Relaxed crystal structures

ScRhBi (Pnma), relaxed in r2SCAN:
{"group": "Pnma", "cell": {"a": 6.872, "b": 4.696, "c": 7.642}, "sites": [["Sc", "4c", 0.0056, 0.25, 0.6993], ["Rh", "4c", 0.2835, 0.25, 0.4383], ["Bi", "4c", 0.191, 0.25, 0.0988]]}

ScRhBi (P-62c), relaxed in r2SCAN:
{"group": "P-62c", "cell": {"a": 7.459, "c": 7.548}, "sites": [["Sc", "6h", 0.6164, 0.0115, 0.25], ["Rh", "2b", 0, 0, 0.25], ["Rh", "4f", "1/3", "2/3", 0.0467], ["Bi", "6g", 0.277, 0, 0]]}

ScIrSn (P-62m), relaxed in r2SCAN:
{"group": "P-62m", "cell": {"a": 7.496, "c": 3.487}, "sites": [["Sc", "3f", 0.395, 0, 0], ["Ir", "1a", 0, 0, 0], ["Ir", "2d", "1/3", "2/3", 0.5], ["Sn", "3g", 0.7253, 0, 0.5]]}

ScCoBi (F-43m), relaxed in r2SCAN:
{"group": "F-43m", "cell": {"a": 6.249}, "sites": [["Sc", "4a", 0, 0, 0], ["Co", "4c", 0.25, 0.25, 0.25], ["Bi", "4b", 0.5, 0.5, 0.5]]}
